Relaxed structures: amorphous As18Te57Se13S12

A learned potential made each cell by melting and quenching, and DFT then relaxed it at 0 K.

A cell of the glass, with its volume free (18 As, 12 S, 13 Se and 57 Te atoms), relaxed in r2SCAN+rVV10:
100
Lattice="14.7962 0 0 0 14.7962 0 0 0 14.7962" pbc="T T T"
As 4.603 6.702 0.377
Te 12.916 7.642 0.396
S 10.999 1.75 0.528
As 9.208 0.343 0.561
Te 5.019 3.072 0.63
As 0.663 4.831 0.596
S 4.984 8.963 0.556
S 8.294 8.248 0.885
Se 11.112 5.927 1.153
As 9.614 10.104 1.225
Te 3.575 14.133 1.231
S 13.859 3.456 1.459
As 0.109 1.451 1.555
Te 13.643 11.293 1.659
Te 7.537 3.419 1.977
S 6.396 11.636 2.118
As 6.489 8.664 2.241
Te 11.423 12.838 2.272
S 8.179 1.131 2.448
Se 5.85 6.288 2.413
Se 2.1 5.103 2.497
As 4.25 11.767 2.501
Te 3.891 1.709 2.823
Te 2.23 8.884 2.805
As 10.036 7.08 3.03
S 10.833 9.184 2.951
Se 0.555 12.392 3.201
Te 13.153 0.558 3.374
Te 0.448 6.855 3.526
Te 8.608 12.74 4.103
Te 11.752 3.901 4.216
Te 6.182 3.134 4.539
As 1.264 10.559 4.609
Se 14.015 9.349 4.902
Te 14.685 2.339 5.018
Te 11.79 6.548 5.007
Te 4.466 12.031 5.141
Te 1.977 0.415 5.266
Te 6.337 14.015 5.261
Se 3.707 6.087 5.545
Te 12.118 12.208 5.516
As 10.351 14.208 5.47
Te 8.044 4.855 5.752
Se 6.462 8.365 6.004
Te 10.131 3.153 6.38
Te 10.013 9.664 6.649
Te 4.293 2.317 6.976
Te 2.438 4.404 6.978
As 2.119 8.436 6.955
Te 12.956 1.245 7.288
As 5.184 6.798 7.329
As 8.303 7.811 7.516
As 13.944 8.926 7.516
S 0.459 7.008 7.588
Te 8.951 14.08 7.675
Te 1.269 14.421 7.902
S 0.974 10.117 8.066
Te 12.75 11.975 8.241
S 3.74 8.112 8.522
Te 4.032 11.419 8.754
Te 6.808 11.376 8.778
Te 3.852 14.214 8.857
Te 5.874 3.496 9.028
Te 14.241 3.103 9.104
Te 11.9 4.709 9.292
Te 10.824 10.13 9.327
Te 10.976 0.225 9.37
Te 9.569 2.721 9.848
Te 7.386 8.776 9.821
Te 8.818 5.848 10.079
Te 6.993 1.315 10.218
Te 12.707 8.394 10.336
Te 3.514 5.185 10.929
Se 2.994 2.476 10.967
Te 14.593 14.016 11.031
Te 0.561 5.278 11.243
Te 8.912 12.579 11.42
Te 1.329 8.497 11.619
As 12.35 5.524 11.851
Te 3.25 11.466 11.962
Te 4.754 13.827 12.022
Se 3.745 7.635 12.102
As 0.958 2.728 12.163
Te 13.204 11.937 12.255
Se 5.717 4.366 12.402
Te 9.791 6.108 12.656
As 10.795 2.283 13.104
Te 7.615 10.87 13.129
Te 11.012 13.35 13.111
As 1.181 14.779 13.133
S 12.595 3.717 13.155
Te 6.491 6.575 13.297
Se 8.736 3.541 13.441
S 8.036 1.233 13.672
Te 11.234 9.481 13.965
Te 1.686 12.233 14.159
Se 2.072 3.151 14.334
Te 0.962 9.057 14.257
Se 13.956 0.317 14.423
Te 6.031 12.882 14.392

A cell of the glass, with its volume free (18 As, 12 S, 13 Se and 57 Te atoms), relaxed in r2SCAN+rVV10:
100
Lattice="14.9059 0 0 0 14.9059 0 0 0 14.9059" pbc="T T T"
As 5.786 11.787 0.026
Te 13.696 2.524 0.07
Te 6.326 2.631 0.5
Te 2.509 0.845 0.754
Te 3.411 7.184 0.911
Se 7.341 7.226 1.053
Te 9.114 3.272 1.222
Te 13.574 6.417 1.347
Se 3.963 9.601 1.58
Se 9.27 13.828 1.567
Te 11.035 7.595 1.8
As 6.884 14.23 1.885
As 5.472 6.028 2.122
S 6.094 12.108 2.306
Te 2.594 3.183 2.514
Te 1.595 13.799 2.549
Te 11.959 3.333 2.581
Se 0.722 10.043 2.672
Te 8.213 9.754 3.05
Te 12.049 10.139 2.992
Te 12.673 0.521 3.068
Te 5.497 2.552 3.195
Te 8.516 1.883 3.563
As 2.767 9.184 3.632
Te 14.415 6.624 3.952
Te 9.049 7.272 3.955
Te 13.417 12.582 4.172
Se 5.588 7.235 4.251
As 14.139 9.261 4.398
Te 2.902 14.759 4.773
S 3.252 11.073 4.855
Te 10.422 3.723 5.023
Te 9.241 11.541 5.043
As 7.262 13.351 5.085
Te 1.531 2.255 5.189
As 4.109 5.769 5.549
As 5.322 10.577 5.594
Te 12.254 1.105 5.869
S 8.438 0.039 6.158
Te 12.913 4.806 6.239
As 6.839 3.711 6.314
S 5.417 1.893 6.423
Te 12.015 13.336 6.432
Te 9.447 8.631 6.83
Se 5.711 12.624 6.831
Te 2.806 7.636 6.934
Te 0.842 10.707 7.1
Te 1.129 13.603 7.197
Te 13.24 7.733 7.447
Se 5.456 5.31 7.472
As 6.919 0.868 7.785
Te 4.882 9.142 7.813
S 8.059 2.825 8.043
Te 1.451 1.626 8.119
Te 9.71 6.229 8.199
Te 13.343 10.45 8.374
Te 12.463 3.682 8.811
S 10.097 9.834 8.957
Te 10.354 0.111 9.197
Te 0.186 4.357 9.273
S 14.558 13.423 9.291
Te 8.505 13.02 9.553
Te 3.529 12.955 9.709
As 14.414 0.727 9.784
Te 14.777 7.13 9.757
Te 7.732 7.048 9.973
Se 3.196 3.349 10.489
Te 5.065 1.226 10.694
As 8.891 9.273 10.782
S 0.603 10.177 11.292
Te 4.223 9.036 11.433
As 13.292 9.47 11.449
Te 5.401 11.868 11.426
As 1.408 13.242 11.444
Te 7.17 14.286 11.601
Se 1.068 0.706 11.667
Te 11.893 11.836 11.671
Te 11.399 0.138 11.831
Te 6.834 3.07 11.834
As 10.41 5.963 11.838
Te 4.599 4.906 11.858
Te 2.015 6.899 12.145
Se 10.519 8.341 12.368
As 12.739 3.267 12.546
Se 10.488 2.468 12.579
Se 12.572 5.632 13.018
S 9.058 5.153 13.398
Te 7.026 6.925 13.413
S 5.282 8.873 13.53
As 0.886 9.646 13.483
S 13.656 8.92 13.662
Te 2.726 13.185 13.807
Te 0.955 4.971 13.906
Se 7.933 10.903 14.244
As 9.21 12.963 14.225
Te 11.523 11.681 14.422
Te 0.267 12.175 14.508
Te 3.574 4.035 14.597
S 6.096 14.045 14.655
Te 12.931 14.752 14.895

A cell of the glass, with its volume free (18 As, 12 S, 13 Se and 57 Te atoms), relaxed in r2SCAN+rVV10:
100
Lattice="14.7157 0 0 0 14.7157 0 0 0 14.7157" pbc="T T T"
Te 5.435 8.087 0.172
Te 11.034 12.819 0.177
Te 11.382 2.782 0.262
Te 1.537 4.767 0.338
S 4.629 14.671 0.475
Te 1.24 9.175 0.57
Te 12.618 6.908 0.789
Te 1.978 14.641 0.919
As 3.106 10.994 1.005
Se 7.477 12.684 0.952
S 14.062 0.165 1.322
Te 7.214 2.708 1.286
S 9.035 6.694 1.318
Te 13.831 4.404 1.631
As 13.34 12.841 1.627
Te 2.86 6.761 1.754
Te 10.67 10.411 1.772
As 9.129 14.125 1.997
As 5.629 13.723 2.189
Te 4.856 9.604 2.411
Te 2.05 12.539 2.835
Te 2.966 2.193 2.965
Te 8.027 8.181 3.084
Se 7.152 0.739 3.188
Te 9.803 4.101 3.158
Te 11.285 1.359 3.582
Te 5.827 5.564 3.576
As 0.321 2.103 3.662
Se 14.47 9.717 4.147
Te 12.345 13.368 4.114
Te 9.821 12.069 4.266
Te 11.607 5.86 4.514
Te 0.513 7.39 4.451
Te 3.636 4.278 4.793
S 0.126 4.011 4.899
Te 10.129 8.192 4.964
Se 7.436 10.22 5.123
Te 7.838 4.411 5.18
Se 3.455 10.245 5.217
S 0.157 0.628 5.313
Te 3.047 7.824 5.708
As 2.573 14.503 5.654
Se 4.816 13.151 6.032
Te 10.539 1.105 6.357
As 13.479 10.142 6.409
Te 8.266 14.106 6.417
Te 5.375 2.498 6.564
S 12.411 8.255 6.845
S 1.522 12.948 6.925
As 0.178 3.068 6.986
S 12.606 3.358 7.125
Se 6.454 7.27 7.218
As 7.779 9.344 7.347
As 3.427 11.696 7.257
Te 2.995 1.592 7.635
Se 0.952 5.365 7.683
Se 0.621 9.653 7.906
Te 11.249 11.736 7.883
Te 6.923 0.834 8.443
Te 10.361 5.78 8.36
S 6.051 10.362 8.454
Te 8.6 3.688 8.732
As 4.929 8.386 8.721
Te 12.922 14.01 8.79
S 4.13 5.309 8.993
As 14.11 7.909 9.026
Te 8.796 12.349 9.086
As 12.452 3.078 9.379
Te 10.276 1.488 9.464
As 10.836 9.311 9.62
Se 14.26 1.602 9.763
As 2.006 5.023 9.801
Te 4.386 14.316 9.852
Te 9.671 6.929 10.747
Te 1.538 7.515 10.674
Se 12.958 9.278 10.725
As 5.51 5.496 10.817
Se 5.944 7.918 10.919
Te 9.392 10.678 11.33
Te 1.245 11.426 11.253
Te 12.732 12.868 11.325
Te 6.558 13.239 11.433
Te 2.183 14.07 11.619
Te 13.377 4.969 11.701
Te 3.708 9.967 11.659
S 2.651 2.245 12.074
Te 6.318 2.523 12.064
Se 3.912 5.544 12.631
Te 10.738 4.786 12.661
Te 12.351 0.338 12.913
Te 4.991 11.864 13.202
Te 14.366 7.044 13.305
Te 0.595 2.177 13.378
As 4.193 3.227 13.443
Te 7.585 4.516 13.563
Te 14.685 11.282 13.812
As 8.883 7.698 14.006
Te 11.188 9.128 13.973
S 7.457 9.392 14.201
Te 9.057 1.19 14.517

A cell of the glass, with its volume free (18 As, 12 S, 13 Se and 57 Te atoms), relaxed in r2SCAN+rVV10:
100
Lattice="14.7923 0 0 0 14.7923 0 0 0 14.7923" pbc="T T T"
Te 6.985 4.984 0.289
Se 1.303 6.428 0.267
Se 3.281 9.799 0.3
As 10.067 0.414 0.378
Te 7.461 0.728 0.366
Te 10.998 11.319 0.507
Te 7.695 9.434 0.767
Te 9.95 7.587 1.047
Te 5.283 11.232 0.954
Te 3.484 14.019 0.971
As 14.186 7.647 1.249
As 11.687 4.711 1.337
S 13.527 3.286 1.415
Te 14.695 11.644 1.469
Se 9.322 13.074 1.528
Te 3.771 7.512 1.573
Te 4.737 4.26 1.748
Te 2.025 1.497 1.761
Se 10.047 3.719 2.814
Te 6.131 8.781 3.006
Te 0.685 9.067 3.045
As 12.261 11.574 2.959
S 1.28 4.674 3.218
As 14.15 3.509 3.565
Se 6.927 6.402 3.676
Te 11.804 1.098 3.857
Te 12.777 9.29 4.019
Te 2.577 12.179 4.007
S 13.006 5.402 4.12
Te 6.44 2.333 4.155
Te 9.824 10.403 4.207
Te 9.341 14.549 4.221
Te 4.539 14.225 4.285
Te 13.975 14.182 4.27
S 10.425 6.862 4.706
As 10.988 4.667 4.885
Te 6.622 12.656 4.882
S 3.983 5.091 5.07
As 1.859 4.37 5.423
S 2.635 2.188 5.567
As 8.364 7.085 5.59
As 4.664 3.124 6.042
Te 8.198 1.458 6.217
Se 1.387 7.555 6.181
Se 4.732 9.818 6.314
As 9.956 11.718 6.487
Te 2.7 11.367 6.618
S 12.218 11.722 6.597
S 8.496 5.117 6.66
Te 0.109 14.149 6.876
Te 3.923 7.512 7.351
Te 13.607 2.841 7.586
As 6.407 5.115 7.614
Se 13.025 6.919 7.688
Te 10.807 0.059 7.764
As 0.532 6.201 7.941
Te 9.246 9.623 7.928
Te 6.903 13.54 7.966
Te 4.793 0.43 8.205
As 12.799 13.16 8.242
S 3.382 4.872 8.425
Se 6.42 7.289 8.58
Te 11.943 4.8 8.744
Te 14.613 10.102 8.651
Te 7.148 3.362 9.424
Te 0.669 2.061 9.487
S 3.144 8.518 9.472
Te 5.816 11.357 9.548
Te 2.631 13.697 9.584
As 0.996 7.999 9.685
Te 9.657 6.811 9.79
Te 10.691 1.73 9.912
Te 12.315 9.25 10.032
As 3.378 3.975 10.402
Te 8.762 11.074 10.354
Se 0.232 13.074 10.864
As 13.905 0.388 11.028
Se 8.595 4.821 11.018
Te 0.855 4.572 11.166
Te 8.844 0.174 11.39
Te 11.504 11.464 11.394
As 3.277 0.209 11.824
Te 6.671 8.734 11.926
Se 4.75 5.04 12.063
S 5.417 14.469 12.074
As 5.618 12.198 12.193
Te 1.129 7.225 12.51
Te 12.996 3.528 12.689
Te 12.683 7.204 12.738
Se 7.871 12.372 12.814
Te 9.846 7.388 12.998
Te 4.577 7.496 12.986
S 10.56 14.458 13.046
Te 14.605 1.265 13.421
Te 7.072 2.788 13.412
Te 1.997 13.321 13.487
Te 10.59 3.458 14.065
Te 13.672 9.617 14.315
Te 3.026 3.15 14.605
Te 12.954 13.314 14.609

A cell of the glass, with its volume free (18 As, 12 S, 13 Se and 57 Te atoms), relaxed in r2SCAN+rVV10:
100
Lattice="14.8713 0 0 0 14.8713 0 0 0 14.8713" pbc="T T T"
Se 4.324 14.83 0.118
Te 4.264 6.391 0.18
Te 8.328 6.816 0.184
Te 12.529 7.835 0.181
Te 13.631 1.531 0.277
Te 0.348 12.964 0.382
Te 10.198 11.039 1.337
Te 11.217 1.864 1.597
Te 7.579 10.188 1.732
Te 14.249 9.445 1.846
Te 2.922 2.844 1.853
Te 7.086 2.194 2.001
Te 6.315 5.786 2.042
Te 2.239 6.575 2.069
As 10.634 7.748 2.231
Se 7.249 14.487 2.286
Te 3.869 10.783 2.423
S 10.624 5.485 2.468
S 14.006 5.038 2.891
Te 13.055 13.136 2.995
Te 0.789 12.018 3.126
Te 0.978 1.403 3.231
As 4.966 2.256 3.598
Te 8.162 8.497 3.909
Te 9.259 14.028 3.903
Te 2.588 9 3.985
Te 3.798 5.27 4.088
Se 12.096 8.452 4.112
Te 4.785 14.6 4.074
Te 11.828 2.503 4.24
As 12.106 5.144 4.153
As 0.477 4.558 4.696
Te 10.232 10.057 5.02
Se 7.349 11.814 5.243
Te 7.974 4.477 5.271
Te 4.62 7.644 5.411
Te 2.587 0.945 5.452
Se 0.352 6.868 5.566
Te 12.154 12.726 5.625
Te 3.284 11.763 6.061
Te 14.589 14.133 6.108
Te 8.692 0.437 6.231
Se 13.842 3.762 6.405
Te 9.557 6.389 6.419
Te 5.484 4.706 6.727
Te 5.628 10.48 6.776
As 7.011 13.39 7.034
Se 2.559 4.68 7.56
S 12.595 7.279 7.643
Te 0.281 10.422 7.64
As 14.645 6.069 7.733
Te 5.316 1.994 7.761
As 10.959 4.769 8.084
Te 12.073 1.601 8.341
S 9.18 3.352 8.339
As 2.719 2.547 8.444
Te 14.436 0.211 8.676
Te 7.106 6.836 8.7
Te 2.45 12.51 8.674
Se 8.35 12.327 8.771
Te 1.148 8.222 9.043
Te 12.954 11.023 9.223
S 10.156 8.858 9.415
Te 4.7 14.315 9.367
As 12.049 7.617 9.818
Se 8.585 0.522 9.92
As 10.904 14.607 9.88
S 10.908 5.614 10.191
Te 4.804 6.209 10.2
Te 6.311 12.13 10.401
As 9.083 2.805 10.539
S 3.366 2.778 10.707
As 8.728 7.589 10.689
Te 3.929 8.709 10.829
Se 6.712 3.19 10.868
Se 1.092 5.496 10.879
Te 2.156 14.086 11.595
S 11.734 0.783 11.683
Te 14.362 10.582 11.675
Te 7.894 9.924 11.76
S 0.152 2.214 11.939
As 1.938 3.636 12.178
Se 10.094 12.495 12.277
Te 3.616 11.848 12.397
Te 14.434 13.265 12.365
Te 6.938 5.185 12.555
As 7.585 14.084 12.697
As 14.84 6.608 12.759
Te 5.533 0.989 12.945
Te 5.579 9.093 13.056
As 13.481 3.359 13.218
As 11.067 14.298 13.441
S 1.624 7.639 13.797
Te 11.303 10.162 13.855
Se 9.044 0.669 14.022
Te 9.141 4.351 14.129
S 14.821 4.853 14.249
S 6.951 12.515 14.254
Te 1.007 10.181 14.532
As 4.772 12.541 14.732

A cell of the glass, with its volume free (18 As, 12 S, 13 Se and 57 Te atoms), relaxed in r2SCAN+rVV10:
100
Lattice="14.8361 0 0 0 14.8361 0 0 0 14.8361" pbc="T T T"
Te 13.566 10.698 0.098
As 5.637 5.943 0.189
Te 1.016 4.953 0.496
Se 10.892 3.03 0.927
As 11.576 0.729 1.041
As 7.942 13.338 1.065
S 7.494 6.723 1.208
Te 7.464 2.631 1.406
As 2.63 11.291 1.354
Te 14.807 2.448 1.461
Se 9.006 11.231 1.562
S 4.19 6.992 1.651
Te 12.918 7.192 1.691
Te 5.237 10.784 1.739
Se 13.892 12.559 1.941
Te 1.021 9.263 2.054
Te 4.783 3.199 2.161
As 5.423 8.456 2.956
As 10.254 5.617 3.167
Te 4.288 0.632 3.303
Se 8.072 14.077 3.38
Te 12.088 9.553 3.478
Te 11.088 0.673 3.637
Te 7.796 4.294 3.642
Te 2.319 12.564 3.615
Te 1.965 4.066 3.712
As 14.346 10.982 3.665
S 9.394 7.606 3.871
As 9.336 12.015 3.859
As 13.678 0.493 4.181
As 13.417 4.518 4.171
S 3.701 8.769 4.396
Te 2.08 1.534 5.022
S 11.297 4.816 5.013
Se 7.682 10.712 5.006
Te 14.704 6.689 5.147
As 3.851 10.915 5.145
Te 5.623 14.349 5.555
Te 8.554 2.599 5.796
Te 3.261 5.436 5.799
Te 13.947 2.518 5.908
S 13.635 13.848 5.921
Te 12.758 8.418 6.009
Te 6.783 6.787 6.124
As 9.408 7.405 6.155
As 11.397 13.728 6.543
Se 9.251 9.802 6.604
Se 1.971 10.433 6.572
Te 3.198 14.036 6.841
Te 6.065 2.687 6.952
S 11.266 0.902 7.636
As 1.545 4.677 7.645
S 8.597 13.516 7.642
Se 5.517 10.654 7.724
S 3.909 7.695 8.248
S 11.896 12.223 8.174
Te 12.374 4.723 8.333
Te 6.405 5.166 8.328
S 2.763 2.901 8.405
As 3.381 9.88 8.475
Te 9.574 4.69 8.568
As 9.28 0.492 8.758
Te 13.321 7.905 9.208
Te 4.963 0.34 9.276
Te 10.658 8.656 9.273
Te 2.085 6.547 9.446
Te 14.453 10.546 9.389
As 9.899 12.205 9.364
Te 0.952 14.032 9.406
Te 6.669 9.581 9.904
Te 13.2 2.843 10.199
Te 3.469 12.969 10.301
S 10.101 14.132 10.547
As 2.392 2.573 10.62
Te 9.328 6.278 10.858
Te 6.663 12.228 10.864
Te 1.599 9.81 11.145
Te 0.456 4.323 11.209
Te 6.644 0.698 11.5
Se 4.112 3.97 11.595
Te 14.128 13.509 11.647
Te 10.881 10.667 11.718
Se 9.472 2.366 12.11
Te 7.717 4.258 12.068
Te 5.6 7.349 12.738
Te 7.917 8.966 12.757
Te 14.719 8.44 12.874
Se 14.286 0.833 12.96
Te 4.786 1.973 13.135
Te 2.593 13.07 13.095
Te 11.499 3.427 13.269
Te 6.433 11.348 13.518
Te 11.758 12.489 13.68
Se 13.622 5.659 14.376
Te 2.141 7.893 14.366
Te 9.306 5.953 14.508
Te 4.798 13.781 14.555
Te 1.429 0.679 14.697
Se 9.533 14.758 14.738
Te 10.953 8.171 14.828
